Relaxed structures from a DFT study of B at the coincidence interface of Ru(0001) with Si-terminated 3C-SiC(111)

They can include metastable forms and reference structures, such as a clean host or a free molecule. Learned potentials proposed many of the starting structures, and made any amorphous part.

A periodic cell (BC36Ru84Si36), relaxed in r2SCAN with the first 30 atoms held:
157
Lattice="8.1126 4.6838 0 -8.1126 4.6838 0 0 0 25.0647" pbc="T T T"
Si 0.049 0.054 21.236
Si -2.673 1.611 21.236
Si 2.736 1.611 21.236
Si -5.365 3.158 21.236
Si 0.044 3.159 21.236
Si 5.453 3.158 21.236
Si -2.655 4.737 21.236
Si 2.754 4.737 21.236
Si 0.032 6.295 21.236
C 0.943 1.608 21.711
C -1.761 6.291 21.711
C 3.647 6.291 21.711
C -1.761 3.169 21.886
C 3.648 3.169 21.886
C -4.466 4.73 21.921
C 0.943 4.73 21.921
C 6.351 4.73 21.921
C 0.943 7.853 21.886
Ru -1.768 1.61 23.75
Ru 0.943 1.608 23.803
Ru -5.817 3.943 23.75
Ru -0.408 3.943 23.75
Ru 5 3.943 23.75
Ru -3.108 3.953 23.75
Ru 2.301 3.953 23.75
Ru -4.472 6.295 23.75
Ru -1.761 6.291 23.803
Ru 0.937 6.294 23.75
Ru 3.647 6.291 23.803
Ru -0.404 8.637 23.75
Ru -3.104 2.397 0.764
Ru -0.42 2.393 0.764
Ru 2.304 2.397 0.765
Ru -7.167 4.719 0.765
Ru -4.465 4.732 0.77
Ru -1.759 4.719 0.765
Ru 0.943 4.732 0.764
Ru 3.65 4.72 0.764
Ru 6.352 4.732 0.77
Ru -3.125 7.077 0.765
Ru -0.4 7.081 0.763
Ru 2.284 7.077 0.765
Ru -1.762 1.609 2.888
Ru 0.943 1.609 2.9
Ru 5 3.95 2.889
Ru -5.817 3.95 2.889
Ru -3.113 3.953 2.888
Ru -0.407 3.951 2.894
Ru 2.294 3.954 2.892
Ru -4.466 6.293 2.889
Ru -1.761 6.293 2.9
Ru 0.942 6.291 2.893
Ru 3.647 6.293 2.9
Ru -0.409 8.637 2.888
Ru -3.109 2.392 5.027
Ru -0.413 2.392 5.029
Ru 2.299 2.391 5.033
Ru -7.172 4.727 5.027
Ru -4.466 4.732 5.04
Ru -1.765 4.728 5.034
Ru 0.942 4.732 5.034
Ru 3.646 4.729 5.029
Ru 6.351 4.732 5.04
Ru -3.118 7.077 5.026
Ru -0.407 7.076 5.029
Ru 2.292 7.078 5.033
Ru -1.752 1.617 7.173
Ru 0.944 1.609 7.16
Ru -3.109 3.947 7.175
Ru 2.298 3.946 7.171
Ru -5.822 3.952 7.176
Ru -0.415 3.954 7.172
Ru 4.991 3.958 7.174
Ru -4.462 6.301 7.175
Ru -1.763 6.294 7.16
Ru 0.947 6.3 7.17
Ru 3.647 6.296 7.16
Ru -0.408 8.626 7.173
Ru -3.117 2.383 9.283
Ru -0.393 2.381 9.28
Ru 2.285 2.382 9.296
Ru -7.176 4.738 9.284
Ru -4.465 4.734 9.276
Ru -1.766 4.744 9.297
Ru 0.944 4.734 9.262
Ru 6.351 4.734 9.273
Ru 3.646 4.753 9.279
Ru -3.107 7.078 9.285
Ru -0.428 7.065 9.279
Ru 2.305 7.073 9.297
Ru -1.799 1.606 11.349
Ru -5.794 3.924 11.348
Ru 5.022 3.924 11.35
Ru -3.1 3.987 11.348
Ru -4.504 6.289 11.348
Ru 0.954 1.568 11.431
Ru -0.416 3.896 11.377
Ru 2.347 3.974 11.378
Ru -1.804 6.307 11.43
Ru 0.896 6.328 11.379
Ru 3.679 6.327 11.43
Ru -0.396 8.67 11.35
B 0.943 4.731 12.767
Si 0.004 0.003 13.654
Si -2.609 1.597 13.653
Si -0.086 3.106 13.666
Si -5.388 3.225 13.652
Si 5.43 3.221 13.653
Si -2.703 4.684 13.652
Si 2.863 4.652 13.667
Si -5.309 6.279 13.652
Si 0.048 6.433 13.667
C 0.938 1.603 14.224
C -1.765 6.296 14.224
C 3.652 6.29 14.224
C 3.664 3.138 14.393
C -1.798 3.168 14.392
C -4.467 4.73 14.382
C 0.942 4.73 14.355
C 6.35 4.73 14.379
C 0.959 7.883 14.393
Si 0.941 1.605 16.179
Si -1.771 3.166 16.245
Si 3.653 3.162 16.245
Si -4.466 4.73 16.237
Si 0.942 4.73 16.219
Si 6.351 4.73 16.235
Si -1.763 6.293 16.18
Si 3.649 6.291 16.18
Si 0.945 7.862 16.246
C -0.848 1.609 16.835
C -3.576 3.156 16.84
C 1.835 3.162 16.82
C -6.275 4.746 16.84
C -0.862 4.741 16.82
C 4.541 4.74 16.835
C -3.548 6.288 16.84
C 1.854 6.287 16.82
C -0.866 7.841 16.835
Si -0.851 1.607 18.724
Si -3.571 3.159 18.726
Si 1.838 3.163 18.719
Si -6.274 4.741 18.726
Si -0.862 4.739 18.72
Si 4.544 4.738 18.724
Si -3.553 6.291 18.726
Si 1.852 6.289 18.72
Si -0.865 7.845 18.724
C 0.03 0.032 19.338
C -2.644 1.605 19.337
C 2.764 1.608 19.335
C -5.377 3.185 19.335
C 0.034 3.187 19.335
C 5.443 3.186 19.337
C -2.672 4.714 19.335
C 2.734 4.715 19.335
C 0.06 6.289 19.335

A periodic cell (BC36Ru84Si36), relaxed in r2SCAN with the first 30 atoms held:
157
Lattice="8.1126 4.6838 0 -8.1126 4.6838 0 0 0 25.0647" pbc="T T T"
Si 0.049 0.054 21.236
Si -2.673 1.611 21.236
Si 2.736 1.611 21.236
Si -5.365 3.158 21.236
Si 0.044 3.159 21.236
Si 5.453 3.158 21.236
Si -2.655 4.737 21.236
Si 2.754 4.737 21.236
Si 0.032 6.295 21.236
C 0.943 1.608 21.711
C -1.761 6.291 21.711
C 3.647 6.291 21.711
C -1.761 3.169 21.886
C 3.648 3.169 21.886
C -4.466 4.73 21.921
C 0.943 4.73 21.921
C 6.351 4.73 21.921
C 0.943 7.853 21.886
Ru -1.768 1.61 23.75
Ru 0.943 1.608 23.803
Ru -5.817 3.943 23.75
Ru -0.408 3.943 23.75
Ru 5 3.943 23.75
Ru -3.108 3.953 23.75
Ru 2.301 3.953 23.75
Ru -4.472 6.295 23.75
Ru -1.761 6.291 23.803
Ru 0.937 6.294 23.75
Ru 3.647 6.291 23.803
Ru -0.404 8.637 23.75
Ru -3.105 2.397 0.764
Ru -0.42 2.393 0.765
Ru 2.304 2.396 0.764
Ru -7.167 4.719 0.763
Ru -4.465 4.732 0.768
Ru -1.759 4.72 0.765
Ru 0.944 4.732 0.768
Ru 3.649 4.719 0.765
Ru 6.352 4.731 0.768
Ru -3.124 7.077 0.765
Ru -0.4 7.08 0.762
Ru 2.284 7.077 0.763
Ru -1.763 1.608 2.887
Ru 0.943 1.609 2.9
Ru -5.818 3.95 2.89
Ru -3.114 3.953 2.886
Ru -0.409 3.95 2.888
Ru 2.294 3.952 2.886
Ru 5 3.951 2.888
Ru -4.466 6.292 2.887
Ru -1.762 6.293 2.901
Ru 0.942 6.293 2.89
Ru 3.647 6.293 2.9
Ru -0.409 8.636 2.889
Ru -3.111 2.391 5.026
Ru -0.413 2.392 5.026
Ru 2.298 2.391 5.029
Ru -7.171 4.727 5.028
Ru -4.468 4.731 5.038
Ru -1.764 4.728 5.027
Ru 0.941 4.733 5.038
Ru 3.644 4.728 5.03
Ru 6.352 4.732 5.038
Ru -3.117 7.077 5.029
Ru -0.407 7.077 5.027
Ru 2.29 7.076 5.027
Ru -1.756 1.618 7.167
Ru 0.941 1.608 7.167
Ru -3.11 3.943 7.167
Ru 2.296 3.943 7.164
Ru -5.821 3.953 7.175
Ru -0.418 3.954 7.168
Ru 4.992 3.956 7.165
Ru -4.459 6.3 7.164
Ru -1.761 6.294 7.168
Ru 0.945 6.298 7.174
Ru 3.645 6.295 7.167
Ru -0.407 8.632 7.174
Ru -3.122 2.381 9.287
Ru -0.399 2.39 9.288
Ru 2.289 2.38 9.282
Ru -7.169 4.749 9.288
Ru -4.456 4.738 9.257
Ru -1.768 4.742 9.287
Ru 0.942 4.722 9.255
Ru 3.638 4.741 9.283
Ru 6.342 4.74 9.256
Ru -3.104 7.076 9.283
Ru -0.426 7.068 9.286
Ru 2.307 7.065 9.288
Ru -1.798 1.605 11.348
Ru -0.387 3.925 11.348
Ru 5.022 3.914 11.34
Ru -3.101 3.985 11.349
Ru 2.316 3.992 11.341
Ru -4.512 6.293 11.34
Ru 0.951 1.661 11.436
Ru -5.77 3.891 11.374
Ru -1.809 6.277 11.432
Ru 0.863 6.284 11.374
Ru 3.687 6.262 11.436
Ru -0.38 8.707 11.376
B 0.942 7.853 12.809
Si 5.415 3.218 13.649
Si 2.719 4.676 13.649
Si -5.308 6.295 13.649
Si -0.092 0.122 13.667
Si -2.61 1.609 13.651
Si -5.236 3.245 13.667
Si 0.012 3.214 13.651
Si -2.688 4.683 13.651
Si 0.041 6.139 13.667
C 0.941 1.613 14.228
C -1.766 6.287 14.228
C 3.652 6.289 14.228
C -1.762 3.169 14.367
C 3.646 3.169 14.37
C 0.96 4.7 14.4
C 6.316 4.729 14.4
C -4.449 4.76 14.4
C 0.943 7.853 14.37
Si 0.942 1.61 16.181
Si -1.762 3.169 16.229
Si 3.647 3.169 16.23
Si -4.459 4.736 16.25
Si 0.945 4.721 16.249
Si 6.342 4.732 16.25
Si -1.763 6.29 16.181
Si 3.649 6.291 16.181
Si 0.943 7.853 16.228
C -0.848 1.609 16.834
C -3.57 3.157 16.834
C 1.84 3.153 16.839
C -6.278 4.737 16.825
C -0.867 4.74 16.834
C 4.536 4.741 16.839
C -3.549 6.296 16.839
C 1.855 6.296 16.824
C -0.861 7.841 16.825
Si -0.851 1.609 18.724
Si -3.567 3.16 18.724
Si 1.84 3.158 18.726
Si -6.275 4.736 18.722
Si -0.866 4.738 18.724
Si 4.541 4.739 18.727
Si -3.553 6.294 18.726
Si 1.853 6.294 18.722
Si -0.862 7.844 18.722
C 0.03 0.032 19.335
C -2.644 1.605 19.337
C 2.764 1.603 19.336
C -5.374 3.186 19.335
C 0.034 3.186 19.337
C 5.445 3.187 19.336
C -2.674 4.715 19.337
C 2.732 4.716 19.336
C 0.06 6.289 19.335

A periodic cell (BC36Ru84Si36), relaxed in r2SCAN with the first 30 atoms held:
157
Lattice="8.1126 4.6838 0 -8.1126 4.6838 0 0 0 25.0647" pbc="T T T"
Si 0.049 0.054 21.236
Si -2.673 1.611 21.236
Si 2.736 1.611 21.236
Si -5.365 3.158 21.236
Si 0.044 3.159 21.236
Si 5.453 3.158 21.236
Si -2.655 4.737 21.236
Si 2.754 4.737 21.236
Si 0.032 6.295 21.236
C 0.943 1.608 21.711
C -1.761 6.291 21.711
C 3.647 6.291 21.711
C -1.761 3.169 21.886
C 3.648 3.169 21.886
C -4.466 4.73 21.921
C 0.943 4.73 21.921
C 6.351 4.73 21.921
C 0.943 7.853 21.886
Ru -1.768 1.61 23.75
Ru 0.943 1.608 23.803
Ru -5.817 3.943 23.75
Ru -0.408 3.943 23.75
Ru 5 3.943 23.75
Ru -3.108 3.953 23.75
Ru 2.301 3.953 23.75
Ru -4.472 6.295 23.75
Ru -1.761 6.291 23.803
Ru 0.937 6.294 23.75
Ru 3.647 6.291 23.803
Ru -0.404 8.637 23.75
Ru -3.103 2.392 0.762
Ru -0.417 2.388 0.758
Ru 2.305 2.392 0.759
Ru -7.165 4.718 0.76
Ru -4.465 4.729 0.767
Ru -1.757 4.716 0.764
Ru 0.944 4.727 0.768
Ru 3.651 4.716 0.763
Ru 6.353 4.729 0.768
Ru -3.122 7.073 0.759
Ru -0.399 7.077 0.763
Ru 2.287 7.073 0.76
Ru -1.755 1.602 2.885
Ru 0.948 1.6 2.91
Ru -5.813 3.943 2.883
Ru -3.111 3.945 2.88
Ru -0.404 3.94 2.885
Ru 2.298 3.943 2.879
Ru 5.005 3.941 2.884
Ru -4.463 6.284 2.886
Ru -1.758 6.283 2.896
Ru 0.947 6.284 2.884
Ru 3.651 6.284 2.897
Ru -0.404 8.63 2.88
Ru -3.104 2.378 5.022
Ru -0.407 2.381 5.021
Ru 2.305 2.379 5.021
Ru -7.165 4.714 5.023
Ru -4.457 4.717 5.037
Ru -1.757 4.714 5.026
Ru 0.944 4.721 5.036
Ru 3.657 4.72 5.023
Ru 6.354 4.723 5.038
Ru -3.107 7.064 5.017
Ru -0.401 7.055 5.019
Ru 2.301 7.063 5.019
Ru 2.299 3.954 7.115
Ru -4.437 6.279 7.148
Ru -0.421 8.606 7.118
Ru -1.747 1.599 7.166
Ru 0.945 1.598 7.155
Ru -5.805 3.926 7.15
Ru -3.104 3.928 7.157
Ru -0.405 3.938 7.171
Ru 5.009 3.94 7.167
Ru -1.748 6.273 7.168
Ru 0.958 6.273 7.167
Ru 3.661 6.273 7.17
Ru 2.33 2.433 9.204
Ru -7.226 4.674 9.212
Ru -3.103 2.37 9.29
Ru -0.381 2.362 9.287
Ru -4.431 4.711 9.269
Ru -1.765 4.708 9.305
Ru 0.959 4.695 9.283
Ru 3.65 4.707 9.293
Ru 6.379 4.714 9.28
Ru -0.394 7.049 9.291
Ru 2.318 7.027 9.266
Ru -3.08 7.056 9.265
B -6.002 5.612 10.57
Ru -0.384 3.905 11.35
Ru 5.041 3.897 11.345
Ru -1.798 1.583 11.356
Ru -5.788 3.77 11.405
Ru -3.08 3.96 11.375
Ru 2.326 3.981 11.374
Ru 3.675 6.236 11.416
Ru -1.728 6.271 11.424
Ru 0.915 6.256 11.352
Ru -0.41 8.618 11.358
Ru -4.373 6.317 11.482
Ru 0.804 1.625 11.948
Si -2.614 1.621 13.67
Si 2.818 1.635 13.733
Si -5.399 3.221 13.706
Si 5.411 3.225 13.668
Si -0.015 3.274 13.72
Si -2.713 4.703 13.676
Si 2.713 4.704 13.684
Si 0.087 6.308 13.667
Si -0.008 9.359 13.711
C 0.936 1.63 14.236
C -1.771 6.304 14.231
C 3.644 6.303 14.242
C -1.782 3.188 14.385
C 3.643 3.2 14.399
C -4.478 4.739 14.402
C 6.337 4.741 14.382
C 0.939 4.758 14.389
C 0.932 7.86 14.392
Si 0.932 1.618 16.188
Si -1.773 3.182 16.244
Si 0.937 4.746 16.247
Si 6.341 4.737 16.243
Si -1.767 6.301 16.181
Si 3.644 6.299 16.188
Si 0.932 7.86 16.249
Si 3.643 3.184 16.253
Si -4.471 4.739 16.254
C -0.854 1.618 16.834
C -3.577 3.165 16.846
C 1.829 3.166 16.837
C -6.286 4.753 16.838
C -0.874 4.751 16.84
C 4.537 4.752 16.848
C -3.556 6.303 16.843
C 1.854 6.303 16.843
C -0.875 7.85 16.842
Si -0.854 1.613 18.726
Si -3.572 3.165 18.73
Si 1.834 3.165 18.727
Si -6.279 4.746 18.728
Si -0.869 4.744 18.727
Si 4.541 4.744 18.731
Si -3.557 6.298 18.729
Si 1.851 6.298 18.729
Si -0.87 7.849 18.728
C 0.026 0.036 19.34
C -2.646 1.61 19.341
C 2.761 1.611 19.34
C -5.378 3.192 19.34
C 0.03 3.191 19.34
C 5.439 3.191 19.343
C -2.677 4.72 19.341
C 2.731 4.719 19.34
C 0.057 6.294 19.34

A periodic cell (BC36Ru84Si36), relaxed in r2SCAN with the first 30 atoms held:
157
Lattice="8.1126 4.6838 0 -8.1126 4.6838 0 0 0 25.0647" pbc="T T T"
Si 0.049 0.054 21.236
Si -2.673 1.611 21.236
Si 2.736 1.611 21.236
Si -5.365 3.158 21.236
Si 0.044 3.159 21.236
Si 5.453 3.158 21.236
Si -2.655 4.737 21.236
Si 2.754 4.737 21.236
Si 0.032 6.295 21.236
C 0.943 1.608 21.711
C -1.761 6.291 21.711
C 3.647 6.291 21.711
C -1.761 3.169 21.886
C 3.648 3.169 21.886
C -4.466 4.73 21.921
C 0.943 4.73 21.921
C 6.351 4.73 21.921
C 0.943 7.853 21.886
Ru -1.768 1.61 23.75
Ru 0.943 1.608 23.803
Ru -5.817 3.943 23.75
Ru -0.408 3.943 23.75
Ru 5 3.943 23.75
Ru -3.108 3.953 23.75
Ru 2.301 3.953 23.75
Ru -4.472 6.295 23.75
Ru -1.761 6.291 23.803
Ru 0.937 6.294 23.75
Ru 3.647 6.291 23.803
Ru -0.404 8.637 23.75
Ru -3.104 2.397 0.763
Ru -0.42 2.393 0.763
Ru 2.305 2.396 0.763
Ru -7.167 4.719 0.761
Ru -4.466 4.731 0.765
Ru -1.758 4.719 0.764
Ru 0.944 4.733 0.765
Ru 3.65 4.719 0.764
Ru 6.353 4.731 0.765
Ru -3.124 7.077 0.764
Ru -0.399 7.08 0.759
Ru 2.284 7.077 0.76
Ru -1.763 1.606 2.885
Ru 0.943 1.606 2.897
Ru -5.817 3.95 2.889
Ru -0.405 3.95 2.885
Ru -3.114 3.955 2.885
Ru 2.294 3.953 2.885
Ru 5.002 3.951 2.886
Ru -4.465 6.29 2.886
Ru -1.759 6.293 2.897
Ru 0.943 6.292 2.888
Ru 3.646 6.293 2.897
Ru -0.408 8.636 2.888
Ru -3.106 2.392 5.024
Ru -0.414 2.394 5.024
Ru 2.301 2.393 5.024
Ru -7.171 4.729 5.028
Ru -4.464 4.732 5.037
Ru -1.762 4.724 5.024
Ru 0.944 4.731 5.038
Ru 3.647 4.724 5.026
Ru 6.352 4.732 5.038
Ru -3.118 7.077 5.024
Ru -0.406 7.074 5.028
Ru 2.294 7.076 5.027
Ru 0.942 1.622 7.138
Ru -1.771 6.285 7.138
Ru 3.659 6.288 7.138
Ru -1.756 1.617 7.166
Ru -3.108 3.944 7.166
Ru 2.298 3.941 7.169
Ru -5.816 3.961 7.16
Ru -0.415 3.952 7.167
Ru 4.992 3.955 7.17
Ru -4.456 6.301 7.169
Ru 0.952 6.291 7.159
Ru -0.414 8.63 7.159
Ru -7.183 4.826 9.249
Ru -0.484 7.015 9.249
Ru 2.384 7.04 9.248
Ru -3.126 2.369 9.293
Ru -0.385 2.39 9.293
Ru 2.277 2.373 9.295
Ru -4.451 4.74 9.261
Ru 0.945 4.719 9.261
Ru 6.341 4.74 9.261
Ru -1.772 4.752 9.293
Ru 3.643 4.756 9.296
Ru -3.09 7.067 9.296
B 0.944 7.855 10.479
Ru -1.804 1.614 11.343
Ru -0.39 3.913 11.343
Ru 5.013 3.923 11.343
Ru -3.087 3.985 11.344
Ru 2.314 3.977 11.343
Ru -4.498 6.298 11.343
Ru 0.946 1.646 11.508
Ru -5.678 4.009 11.491
Ru 0.923 6.146 11.49
Ru -1.793 6.279 11.504
Ru 3.677 6.274 11.506
Ru -0.527 8.726 11.491
Si 0.017 0.01 13.719
Si -2.606 1.601 13.673
Si -5.387 3.204 13.718
Si 0.014 3.22 13.672
Si 5.429 3.226 13.668
Si -2.698 4.68 13.672
Si 2.702 4.683 13.668
Si -5.309 6.276 13.668
Si 0.081 6.287 13.718
C 0.946 1.612 14.231
C -1.771 6.291 14.23
C 3.648 6.283 14.231
C -1.763 3.167 14.367
C 3.645 3.167 14.36
C -4.46 4.728 14.394
C 0.938 4.722 14.395
C 6.346 4.735 14.395
C 0.941 7.851 14.394
Si 0.945 1.611 16.185
Si -1.762 3.168 16.232
Si 3.646 3.167 16.228
Si -4.464 4.73 16.248
Si 0.941 4.726 16.248
Si 6.348 4.731 16.248
Si -1.768 6.29 16.184
Si 3.649 6.285 16.185
Si 0.942 7.851 16.253
C -0.846 1.609 16.836
C -3.57 3.153 16.836
C 1.841 3.155 16.839
C -6.276 4.743 16.84
C -0.871 4.74 16.836
C 4.538 4.737 16.839
C -3.553 6.294 16.839
C 1.858 6.289 16.84
C -0.869 7.839 16.84
Si -0.85 1.609 18.725
Si -3.568 3.158 18.725
Si 1.841 3.159 18.727
Si -6.274 4.739 18.728
Si -0.867 4.738 18.725
Si 4.542 4.736 18.727
Si -3.555 6.293 18.726
Si 1.855 6.29 18.727
Si -0.866 7.843 18.727
C 0.029 0.031 19.339
C -2.644 1.604 19.339
C 2.764 1.605 19.341
C -5.374 3.186 19.339
C 0.034 3.186 19.339
C 5.442 3.186 19.341
C -2.675 4.715 19.339
C 2.734 4.714 19.341
C 0.06 6.288 19.339

A periodic cell (BC36Ru83Si36), relaxed in r2SCAN with the first 30 atoms held:
156
Lattice="8.1126 4.6838 0 -8.1126 4.6838 0 0 0 25.0647" pbc="T T T"
Si 0.049 0.054 21.236
Si -2.673 1.611 21.236
Si 2.736 1.611 21.236
Si -5.365 3.158 21.236
Si 0.044 3.159 21.236
Si 5.453 3.158 21.236
Si -2.655 4.737 21.236
Si 2.754 4.737 21.236
Si 0.032 6.295 21.236
C 0.943 1.608 21.711
C -1.761 6.291 21.711
C 3.647 6.291 21.711
C -1.761 3.169 21.886
C 3.648 3.169 21.886
C -4.466 4.73 21.921
C 0.943 4.73 21.921
C 6.351 4.73 21.921
C 0.943 7.853 21.886
Ru -1.768 1.61 23.75
Ru 0.943 1.608 23.803
Ru -5.817 3.943 23.75
Ru -0.408 3.943 23.75
Ru 5 3.943 23.75
Ru -3.108 3.953 23.75
Ru 2.301 3.953 23.75
Ru -4.472 6.295 23.75
Ru -1.761 6.291 23.803
Ru 0.937 6.294 23.75
Ru 3.647 6.291 23.803
Ru -0.404 8.637 23.75
Ru -3.106 2.398 0.77
Ru -0.42 2.396 0.766
Ru 2.301 2.399 0.769
Ru -7.169 4.723 0.768
Ru -4.466 4.734 0.775
Ru -1.759 4.721 0.767
Ru 0.94 4.733 0.773
Ru 3.649 4.722 0.77
Ru 6.351 4.734 0.775
Ru -3.125 7.08 0.77
Ru -0.402 7.082 0.77
Ru 2.284 7.08 0.77
Ru -1.764 1.615 2.892
Ru 0.942 1.616 2.917
Ru -5.819 3.958 2.897
Ru -3.115 3.958 2.897
Ru -0.41 3.955 2.913
Ru 2.292 3.957 2.894
Ru 4.998 3.955 2.898
Ru -4.469 6.299 2.9
Ru -1.762 6.298 2.912
Ru 0.94 6.297 2.896
Ru 3.647 6.3 2.912
Ru -0.41 8.642 2.899
Ru -0.419 2.4 5.04
Ru -7.173 4.736 5.037
Ru -1.767 4.737 5.04
Ru 3.647 4.737 5.039
Ru -3.117 7.084 5.042
Ru -0.417 7.082 5.05
Ru 2.289 7.089 5.039
Ru -3.118 2.404 5.052
Ru 2.295 2.398 5.052
Ru -4.469 4.74 5.064
Ru 0.937 4.742 5.058
Ru 6.345 4.738 5.059
Ru -1.769 1.631 7.163
Ru 0.933 1.629 7.181
Ru -5.826 3.969 7.186
Ru -3.11 3.967 7.204
Ru -0.424 3.961 7.197
Ru 2.298 3.954 7.168
Ru 4.993 3.961 7.192
Ru -4.469 6.317 7.2
Ru -1.766 6.296 7.205
Ru 0.939 6.322 7.169
Ru 3.64 6.313 7.196
Ru -0.416 8.639 7.193
Ru -3.127 2.408 9.308
Ru -0.395 2.404 9.319
Ru 2.248 2.401 9.319
Ru 0.942 4.748 9.264
Ru -7.187 4.769 9.277
Ru -4.487 4.762 9.293
Ru 3.646 4.758 9.291
Ru 6.356 4.759 9.275
Ru -3.105 7.085 9.319
Ru -0.428 7.075 9.321
Ru 2.289 7.086 9.307
Ru -1.738 4.741 9.373
B 0.164 3.708 10.973
Ru -1.834 1.595 11.356
Ru -5.809 3.92 11.357
Ru 5.042 3.943 11.351
Ru -3.15 4.023 11.36
Ru 2.349 4.038 11.357
Ru -4.552 6.322 11.359
Ru 0.88 6.28 11.362
Ru -0.396 8.714 11.363
Ru -1.794 6.331 11.515
Ru 3.623 6.337 11.484
Ru 0.823 1.851 11.769
Si -2.614 1.581 13.65
Si -5.392 3.215 13.662
Si 0.048 3.154 13.692
Si 5.42 3.226 13.662
Si -2.701 4.699 13.651
Si 2.728 4.677 13.652
Si -5.288 6.281 13.674
Si 0.096 6.296 13.656
Si 0.009 9.336 13.668
C 0.965 1.563 14.225
C -1.761 6.295 14.204
C 3.648 6.284 14.214
C -1.742 3.168 14.298
C 0.929 4.702 14.321
C 3.65 3.167 14.371
C -4.457 4.72 14.378
C 6.352 4.726 14.378
C 0.949 7.837 14.374
Si 0.951 1.593 16.179
Si -1.754 3.166 16.197
Si 3.651 3.165 16.229
Si -4.459 4.724 16.232
Si 0.938 4.718 16.206
Si 6.352 4.725 16.232
Si -1.761 6.292 16.164
Si 3.65 6.284 16.165
Si 0.945 7.843 16.23
C -0.842 1.607 16.815
C -3.559 3.148 16.813
C 1.838 3.151 16.818
C -6.27 4.731 16.83
C -0.867 4.736 16.809
C 4.543 4.737 16.83
C -3.547 6.288 16.827
C 1.857 6.277 16.815
C -0.864 7.836 16.828
Si -0.849 1.607 18.714
Si -3.562 3.155 18.712
Si 1.84 3.158 18.716
Si -6.271 4.734 18.721
Si -0.865 4.734 18.711
Si 4.545 4.735 18.72
Si -3.552 6.289 18.719
Si 1.855 6.283 18.713
Si -0.864 7.84 18.719
C 0.031 0.03 19.332
C -2.641 1.602 19.332
C 2.766 1.603 19.332
C -5.371 3.179 19.327
C 0.035 3.185 19.331
C 5.444 3.183 19.335
C -2.672 4.712 19.331
C 2.735 4.711 19.333
C 0.061 6.285 19.33
